Relaxed surfaces of LiLuF4 (I41/a)

Miller indices refer to the conventional cell with roughly a = 5.1 Å, c = 10.5 Å. A slab's termination, or an adsorbate's site, needn't be the most stable one. Unless it was free, the lattice is the bulk crystal's, which may come from another functional.

A (112) slab (32 F, 8 Li and 8 Lu atoms), relaxed in r2SCAN:
48
Lattice="6.3777 0 0 0 7.2262 0 0 0 26.4879" pbc="T T F"
F 4.374 6.931 7.649
F 2.324 4.493 7.936
F 4.614 2.478 7.998
F 1.641 1.047 8.317
Li 2.825 2.815 8.554
Li 5.826 4.436 8.746
Lu 5.786 0.927 8.827
F 0.388 6.133 8.783
Lu 2.655 6.335 8.824
F 0.108 2.91 9.624
F 4.335 5.049 9.679
F 3.983 0.564 10
F 2.576 3.117 10.565
F 0.224 0.705 10.883
F 2.265 5.882 10.911
Lu 0.739 2.713 11.732
Lu 3.9 4.507 11.747
F 6.149 4.692 11.652
Li 3.874 0.924 11.816
Li 0.666 6.326 11.78
F 4.856 2.523 11.9
F 2.239 1.301 12.614
F 4.343 6.502 12.576
F 2.084 4.073 12.906
F 0.438 6.767 13.582
F 0.282 2.313 13.873
F 4.556 4.338 13.912
F 4.043 1.09 14.588
Li 5.025 2.689 14.672
Li 1.855 4.513 14.708
Lu 4.999 6.332 14.74
Lu 1.782 0.9 14.756
F 2.75 6.148 14.836
F 2.297 2.908 15.605
F 0.256 4.957 15.577
F 6.323 0.496 15.923
F 4.916 3.049 16.488
F 4.564 5.79 16.809
F 2.413 0.703 16.864
Lu 3.113 2.686 17.661
Lu 6.244 4.504 17.663
F 2.133 4.706 17.704
Li 3.073 6.404 17.742
Li 6.074 0.798 17.934
F 0.88 2.566 18.171
F 4.285 1.135 18.49
F 0.197 6.346 18.552
F 4.525 3.908 18.839

A (123) slab (48 F, 12 Li and 12 Lu atoms), relaxed in r2SCAN:
72
Lattice="6.3777 0 0 -2.0469 11.2407 0 0 0 27.6757" pbc="T T F"
F 0.248 4.79 7.685
F 0.169 2.106 8.16
F 3.809 3.609 8.373
Li 5.055 5.101 8.532
Lu 1.559 3.699 8.877
F 2.444 11.141 9.032
F 2.344 5.731 9.052
F 2.539 1.735 9.442
Lu 4.798 1.905 9.401
F -1.501 9.407 9.557
Li 1.543 0.092 9.761
F 4.786 6.539 9.829
F -0.345 3.77 10.053
Li 3.05 9.787 10.104
F 1.892 8.206 10.342
F 0.107 0.965 10.591
Lu -0.309 8.141 10.784
F 2.299 4.104 10.938
Lu 2.874 6.321 11.044
F 0.246 10.256 11.125
F 0.64 6.202 11.287
F 4.408 2.098 11.522
Li -0.292 4.622 11.716
F 4.192 8 11.873
F 2.725 10.583 11.998
Li 2.797 2.792 12.171
F 4.407 5.233 12.27
F 1.924 1.211 12.617
Lu 6.061 1.046 12.716
F 0.133 3.203 12.861
F 0.354 8.429 12.875
F 2.445 6.528 13.24
Lu 0.855 10.576 13.219
F -1.405 10.422 13.431
Li 3.914 8.867 13.551
F 2.606 3.779 13.734
F 4.246 0.953 13.941
Li 0.891 7.106 14.125
F -0.167 5.55 14.245
F 2.36 9.445 14.435
Lu 3.95 5.396 14.457
F 0.342 1.529 14.815
F 4.451 7.543 14.8
Lu 0.792 3.685 14.96
F 4.928 3.52 15.059
F 0.398 10.74 15.406
Li 4.055 1.94 15.505
F 2.08 5.39 15.678
F 0.614 7.972 15.803
Li 0.767 0.11 15.96
F 2.444 2.634 16.153
F 4.166 9.77 16.388
F 4.559 5.716 16.551
Lu 1.932 9.652 16.632
F 4.553 0.627 16.737
Lu -1.263 7.832 16.892
F 0.367 3.767 17.085
F 2.913 7.766 17.334
F 0.819 0.962 17.622
Li 1.755 6.185 17.572
F 0.019 9.433 17.846
Li 5.31 4.64 17.915
F -0.072 6.565 18.119
F 4.313 2.997 18.233
Lu 2.054 2.827 18.275
F 2.362 4.832 18.644
F 2.461 10.241 18.624
Lu 5.293 1.033 18.798
Li -0.249 10.871 19.144
F 3.043 1.123 19.303
F 0.306 2.625 19.515
F -1.821 11.183 19.991

A (101) slab (24 F, 6 Li and 6 Lu atoms), relaxed in r2SCAN:
36
Lattice="5.1097 0 0 -2.5548 5.8437 0 0 0 28.6652" pbc="T T F"
F 0.271 2.472 7.688
Li 4.071 1.386 8.299
F -0.432 4.857 8.614
F 2.124 5.577 8.873
F 2.415 1.68 9.132
Lu 1.176 3.578 9.216
Lu 1.273 0.079 10.275
F 0.07 1.998 10.291
F 2.942 3.866 10.559
F 0.375 4.627 11.005
Li 3.788 2.482 11.489
F 2.363 1.312 11.827
F 0.168 0.095 12.211
Li 1.295 4.801 12.632
F -0.43 2.564 13.137
F 2.134 3.39 13.535
Lu 1.274 1.308 13.75
F -0.159 5.193 13.76
Lu -1.274 3.677 14.916
F -2.395 5.636 14.905
F 2.975 1.596 15.13
F 0.43 2.421 15.529
Li 3.815 0.185 16.033
F -0.168 4.891 16.454
F 2.746 3.673 16.839
Li 1.321 2.504 17.176
F 4.734 0.359 17.661
F 2.168 1.12 18.107
F -0.07 2.988 18.374
Lu -1.273 4.906 18.39
Lu 3.933 1.408 19.449
F 2.695 3.305 19.533
F 0.431 5.252 19.792
F 0.432 0.129 20.051
Li 1.039 3.599 20.367
F -0.271 2.514 20.977

A (100) slab (40 F, 10 Li and 10 Lu atoms), relaxed in r2SCAN:
60
Lattice="5.1097 0 0 0 10.5112 0 0 0 27.6771" pbc="T T F"
F 2.619 0.458 7.666
F 0.064 10.053 7.666
F 4.919 2.645 7.799
F 2.365 7.866 7.799
Lu 0.945 1.21 8.737
Lu 3.5 9.301 8.737
Li 3.923 3.523 9.011
Li 1.368 6.988 9.011
F 2.201 2.964 9.463
F 4.756 7.547 9.463
F 2.385 0.182 10.12
F 4.676 4.864 10.088
F 2.121 5.647 10.088
F 4.94 10.329 10.12
F 4.987 2.33 10.425
F 2.432 8.181 10.425
Lu 1.224 3.933 11.243
Lu 3.779 6.578 11.243
Li 3.723 1.098 11.253
Li 1.169 9.413 11.253
F 2.309 2.139 12.066
F 4.864 8.373 12.066
F 2.966 4.771 12.33
F 0.411 5.74 12.33
F 4.669 0.487 12.762
F 2.114 10.024 12.762
F 0.179 3.138 13.02
F 2.733 7.373 13.02
Lu 1.277 1.334 13.839
Li 3.832 3.987 13.839
Li 1.277 6.524 13.839
Lu 3.832 9.177 13.839
F 2.376 3.138 14.658
F 4.931 7.373 14.658
F 2.995 0.487 14.916
F 0.44 10.024 14.916
F 4.699 4.771 15.347
F 2.144 5.74 15.347
F 0.245 2.139 15.611
F 2.8 8.373 15.611
Li 3.941 1.098 16.424
Lu 1.331 3.933 16.434
Lu 3.886 6.578 16.434
Li 1.386 9.413 16.424
F 2.678 2.33 17.252
F 0.123 8.181 17.252
F 0.17 0.182 17.558
F 2.988 4.864 17.589
F 0.433 5.647 17.589
F 2.725 10.329 17.558
F 0.354 2.964 18.214
F 2.908 7.547 18.214
Li 3.742 3.523 18.666
Li 1.187 6.988 18.666
Lu 1.61 1.21 18.941
Lu 4.164 9.301 18.941
F 2.745 2.645 19.878
F 0.19 7.866 19.878
F 5.045 0.458 20.012
F 2.49 10.053 20.012
